Relaxed surfaces of SeBa2AgAs (P63/mmc)

Miller indices refer to the conventional cell with roughly a = 4.6 Å, c = 16.5 Å. A slab's termination, or an adsorbate's site, needn't be the most stable one. Unless it was free, the lattice is the bulk crystal's, which may come from another functional.

A (10-11) slab (6 Ag, 6 As, 12 Ba and 6 Se atoms), relaxed in r2SCAN+rVV10 with the first 15 atoms held:
30
Lattice="4.6245 0 0 2.3122 17.0687 0 0 0 30.2008" pbc="T T F"
Ba 2.312 4.006 12.442
Ag 4.624 10.217 12.568
As 4.624 1.526 13.217
Se 4.624 14.25 13.541
As 2.312 9.904 13.866
Ag 2.312 1.213 14.515
Ba 4.624 7.425 14.641
Ba 2.312 15.803 15.289
Se 2.312 5.245 15.488
Ba 4.624 11.757 15.686
Ba 4.624 3.066 16.335
Ag 2.312 9.278 16.461
As 2.312 0.587 17.11
Se 2.312 13.31 17.434
As 4.624 8.964 17.759
Ba 4.624 13.604 8.226
Ag 2.312 11.066 8.901
Se 2.312 15.18 9.651
As 4.624 10.865 9.941
Ba 2.312 8.276 10.847
Se 4.624 6.152 11.523
Ba 4.624 16.743 11.514
Ba 2.312 12.697 11.916
Ag 4.624 0.254 18.394
Ba 2.312 6.636 18.564
Ba 4.624 14.741 19.127
Se 4.624 4.37 19.31
Ba 2.312 2.268 20.131
As 2.312 16.766 20.933
Ag 4.624 16.55 21.88
